Relaxed structures from a DFT study of the fcc Cu(111) / 2 atomic planes of bcc Ta(110) / fcc Cu(111) junction

They can include metastable forms and reference structures, such as a clean host or a free molecule. Learned potentials proposed many of the starting structures, and made any amorphous part.

The stack (Cu136Ta20), relaxed in r2SCAN under constraints:
156
Lattice="8.7011 0 0 2.3078 8.8977 0 0 0 37" pbc="T T F"
Cu 2.976 0.09 6.5
Cu 7.327 0.09 6.5
Cu 0.82 1.361 6.5
Cu 5.17 1.361 6.5
Cu 3.014 2.632 6.5
Cu 7.365 2.632 6.5
Cu 5.208 3.903 6.5
Cu 9.559 3.903 6.5
Cu 3.052 5.174 6.5
Cu 7.402 5.174 6.5
Cu 5.246 6.445 6.5
Cu 9.597 6.445 6.5
Cu 3.09 7.716 6.5
Cu 7.44 7.716 6.5
Cu 1.511 0.072 8.565
Cu 5.861 0.072 8.565
Cu 3.705 1.343 8.565
Cu 8.056 1.343 8.565
Cu 1.549 2.614 8.565
Cu 5.899 2.614 8.565
Cu 3.743 3.885 8.565
Cu 8.093 3.885 8.565
Cu 1.587 5.156 8.565
Cu 5.937 5.156 8.565
Cu 3.781 6.427 8.565
Cu 8.131 6.427 8.565
Cu 5.975 7.699 8.565
Cu 10.326 7.699 8.565
Cu 0.061 0.044 10.57
Cu 4.432 0.06 10.613
Cu 2.266 1.326 10.597
Cu 6.609 1.347 10.593
Cu 4.449 2.61 10.636
Cu 8.801 2.595 10.611
Cu 2.297 3.858 10.638
Cu 6.632 3.871 10.647
Cu 8.814 5.109 10.62
Cu 2.321 6.381 10.615
Cu 4.522 7.667 10.631
Cu 8.865 7.658 10.593
Cu 4.495 5.144 10.661
Cu 6.675 6.415 10.67
Cu 3.01 0.037 12.621
Cu 7.272 0.03 12.558
Cu 0.813 1.262 12.609
Cu 9.505 6.347 12.635
Cu 2.997 7.667 12.64
Cu 5.205 1.335 12.68
Cu 2.994 2.523 12.73
Cu 7.384 2.584 12.708
Cu 9.54 3.833 12.699
Cu 3.038 5.098 12.718
Cu 7.319 5.115 12.748
Cu 7.432 7.721 12.736
Cu 5.164 3.824 12.768
Cu 5.218 6.443 12.806
Cu 8.055 1.035 14.609
Cu 4.021 8.862 14.623
Cu 1.367 2.428 14.721
Cu 1.514 5.184 14.732
Cu 3.542 6.532 14.716
Cu 9.8 7.643 14.65
Cu 3.98 1.051 14.758
Cu 6.047 2.51 14.826
Cu 8.098 3.946 14.845
Cu 7.578 6.483 14.807
Cu 3.489 3.667 14.871
Cu 5.533 5.053 14.874
Ta 5.834 0.18 16.643
Ta 5.773 7.411 16.633
Ta 2.609 8.221 16.801
Ta 2.474 1.194 16.886
Ta 7.957 2.083 16.932
Ta 9.117 6.373 16.913
Ta 1.482 3.793 17.034
Ta 3.719 5.465 17.046
Ta 4.723 2.858 17.066
Ta 6.861 4.713 17.082
Ta 4.116 0.701 19.009
Ta 7.428 6.992 19.029
Ta 4.286 7.744 18.994
Ta 9.664 8.663 19.042
Ta 0.882 1.476 19.144
Ta 6.365 2.365 19.19
Ta 2.03 6.083 19.163
Ta 8.537 4.236 19.275
Ta 3.004 3.379 19.433
Ta 5.374 5.046 19.442
Cu 2.792 1.049 21.25
Cu 5.613 7.403 21.202
Cu 3.049 8.511 21.231
Cu 7.658 8.79 21.205
Cu 4.859 2.509 21.317
Cu 3.568 5.974 21.268
Cu 9.632 7.273 21.344
Cu 7.472 1.131 21.355
Cu 1.345 4.814 21.425
Cu 7.605 5.925 21.36
Cu 0.784 2.524 21.466
Cu 7.125 3.595 21.452
Cu 5.845 1.036 23.345
Cu 3.715 4.735 23.339
Cu 5.929 6.014 23.27
Cu 3.828 7.342 23.327
Cu 5.983 8.632 23.307
Cu 1.456 0.975 23.368
Cu 3.634 2.224 23.396
Cu 8.15 4.789 23.435
Cu 1.643 6.109 23.44
Cu 8.109 7.358 23.358
Cu 10.308 8.623 23.376
Cu 8.026 2.297 23.467
Cu 1.567 3.529 23.518
Cu 5.829 3.521 23.454
Cu 4.39 0.948 25.44
Cu 6.625 4.79 25.444
Cu 4.472 6.042 25.405
Cu 6.651 7.313 25.415
Cu 4.515 8.586 25.428
Cu 8.85 8.598 25.438
Cu 8.739 0.964 25.464
Cu 2.23 2.212 25.483
Cu 6.573 2.232 25.479
Cu 4.407 3.499 25.462
Cu 8.778 3.515 25.505
Cu 2.282 4.799 25.483
Cu 8.825 6.075 25.46
Cu 2.332 7.348 25.456
Cu 2.939 0.945 27.51
Cu 7.289 0.945 27.51
Cu 0.783 2.216 27.51
Cu 5.133 2.216 27.51
Cu 2.977 3.487 27.51
Cu 7.327 3.487 27.51
Cu 5.171 4.758 27.51
Cu 9.521 4.758 27.51
Cu 3.015 6.029 27.51
Cu 7.365 6.029 27.51
Cu 5.209 7.3 27.51
Cu 9.559 7.3 27.51
Cu 3.052 8.571 27.51
Cu 7.403 8.571 27.51
Cu 1.474 0.927 29.575
Cu 5.824 0.927 29.575
Cu 3.668 2.198 29.575
Cu 8.018 2.198 29.575
Cu 1.511 3.469 29.575
Cu 5.862 3.469 29.575
Cu 3.706 4.74 29.575
Cu 8.056 4.74 29.575
Cu 5.9 6.011 29.575
Cu 10.25 6.011 29.575
Cu 3.743 7.282 29.575
Cu 8.094 7.282 29.575
Cu 5.938 8.553 29.575
Cu 10.288 8.553 29.575

One of the parted halves (Cu70Ta20), relaxed in r2SCAN with the first 28 atoms held:
90
Lattice="8.7011 0 0 2.3078 8.8977 0 0 0 37" pbc="T T F"
Cu 2.976 0.09 6.5
Cu 7.327 0.09 6.5
Cu 0.82 1.361 6.5
Cu 5.17 1.361 6.5
Cu 3.014 2.632 6.5
Cu 7.365 2.632 6.5
Cu 5.208 3.903 6.5
Cu 9.559 3.903 6.5
Cu 3.052 5.174 6.5
Cu 7.402 5.174 6.5
Cu 5.246 6.445 6.5
Cu 9.597 6.445 6.5
Cu 3.09 7.716 6.5
Cu 7.44 7.716 6.5
Cu 1.511 0.072 8.565
Cu 5.861 0.072 8.565
Cu 3.705 1.343 8.565
Cu 8.056 1.343 8.565
Cu 1.549 2.614 8.565
Cu 5.899 2.614 8.565
Cu 3.743 3.885 8.565
Cu 8.093 3.885 8.565
Cu 1.587 5.156 8.565
Cu 5.937 5.156 8.565
Cu 3.781 6.427 8.565
Cu 8.131 6.427 8.565
Cu 5.975 7.699 8.565
Cu 10.326 7.699 8.565
Cu 0.045 0.048 10.648
Cu 4.394 0.034 10.638
Cu 2.248 1.314 10.638
Cu 6.59 1.299 10.621
Cu 4.449 2.584 10.616
Cu 8.797 2.584 10.613
Cu 2.297 3.869 10.609
Cu 6.65 3.863 10.595
Cu 4.487 5.148 10.612
Cu 8.845 5.142 10.596
Cu 2.33 6.415 10.615
Cu 6.672 6.416 10.633
Cu 4.515 7.678 10.637
Cu 8.859 7.679 10.65
Cu 7.298 2.531 12.637
Cu 9.522 3.846 12.643
Cu 5.203 3.874 12.619
Cu 7.411 5.128 12.626
Cu 2.926 0.012 12.734
Cu 0.767 1.314 12.713
Cu 5.097 1.253 12.685
Cu 2.979 2.603 12.666
Cu 3.032 5.143 12.672
Cu 5.22 6.403 12.732
Cu 9.597 6.387 12.676
Cu 3.065 7.656 12.717
Cu 7.276 0.022 12.762
Cu 7.405 7.645 12.781
Cu 7.986 3.735 14.642
Cu 5.725 2.536 14.651
Cu 3.815 3.918 14.682
Cu 6.071 5.128 14.698
Cu 1.405 0.057 14.799
Cu 3.521 1.352 14.754
Cu 1.483 2.626 14.766
Cu 1.594 5.011 14.753
Cu 8.258 6.311 14.774
Cu 10.348 7.613 14.801
Cu 5.778 0.027 14.939
Cu 7.945 1.319 14.875
Cu 3.794 6.342 14.872
Cu 5.94 7.649 14.939
Ta 4.239 0.711 17.126
Ta 0.863 1.574 17.107
Ta 6.47 2.493 17.073
Ta 3.025 3.361 17.06
Ta 8.648 4.305 17.05
Ta 5.202 5.164 17.083
Ta 2.11 6.091 17.103
Ta 7.438 6.938 17.126
Ta 4.308 7.855 17.132
Ta 9.676 8.7 17.132
Ta 4.74 2.933 19.236
Ta 6.932 4.721 19.239
Ta 5.792 0.277 19.336
Ta 2.543 1.154 19.288
Ta 7.99 2.068 19.31
Ta 1.485 3.832 19.289
Ta 3.683 5.594 19.314
Ta 9.127 6.505 19.29
Ta 5.886 7.379 19.336
Ta 2.638 8.279 19.308

One of the parted halves (Cu70), relaxed in r2SCAN with the first 28 atoms held:
70
Lattice="8.7011 0 0 2.3078 8.8977 0 0 0 37" pbc="T T F"
Cu 2.751 0.683 27.894
Cu 7.102 0.683 27.894
Cu 0.595 1.954 27.894
Cu 4.946 1.954 27.894
Cu 2.789 3.225 27.894
Cu 7.14 3.225 27.894
Cu 4.984 4.496 27.894
Cu 9.334 4.496 27.894
Cu 2.827 5.767 27.894
Cu 7.178 5.767 27.894
Cu 5.021 7.038 27.894
Cu 9.372 7.038 27.894
Cu 2.865 8.309 27.894
Cu 7.216 8.309 27.894
Cu 4.217 0.701 29.959
Cu 8.567 0.701 29.959
Cu 2.06 1.972 29.959
Cu 6.411 1.972 29.959
Cu 4.255 3.243 29.959
Cu 8.605 3.243 29.959
Cu 2.098 4.514 29.959
Cu 6.449 4.514 29.959
Cu 4.293 5.785 29.959
Cu 8.643 5.785 29.959
Cu 2.136 7.056 29.959
Cu 6.487 7.056 29.959
Cu 4.33 8.327 29.959
Cu 8.681 8.327 29.959
Cu 2.698 0.634 21.734
Cu 7.049 0.634 21.735
Cu 0.541 1.905 21.733
Cu 4.892 1.905 21.735
Cu 2.735 3.176 21.735
Cu 7.087 3.176 21.733
Cu 4.929 4.447 21.735
Cu 9.279 4.447 21.734
Cu 2.774 5.718 21.734
Cu 7.124 5.719 21.734
Cu 4.966 6.99 21.734
Cu 9.317 6.988 21.734
Cu 2.811 8.26 21.734
Cu 7.16 8.26 21.735
Cu 4.165 0.646 23.778
Cu 8.516 0.646 23.778
Cu 2.009 1.917 23.778
Cu 6.36 1.917 23.778
Cu 4.203 3.188 23.778
Cu 8.554 3.188 23.778
Cu 2.047 4.459 23.777
Cu 6.397 4.459 23.778
Cu 4.241 5.73 23.778
Cu 8.591 5.73 23.779
Cu 2.084 7.001 23.777
Cu 6.435 7.001 23.778
Cu 4.279 8.272 23.778
Cu 8.63 8.272 23.777
Cu 1.283 0.664 25.837
Cu 5.634 0.664 25.836
Cu 3.478 1.935 25.836
Cu 7.828 1.935 25.836
Cu 1.321 3.206 25.836
Cu 5.672 3.207 25.836
Cu 3.515 4.477 25.836
Cu 7.866 4.477 25.837
Cu 5.709 5.748 25.836
Cu 10.06 5.748 25.836
Cu 3.553 7.02 25.836
Cu 7.903 7.02 25.836
Cu 5.747 8.291 25.836
Cu 10.098 8.291 25.836
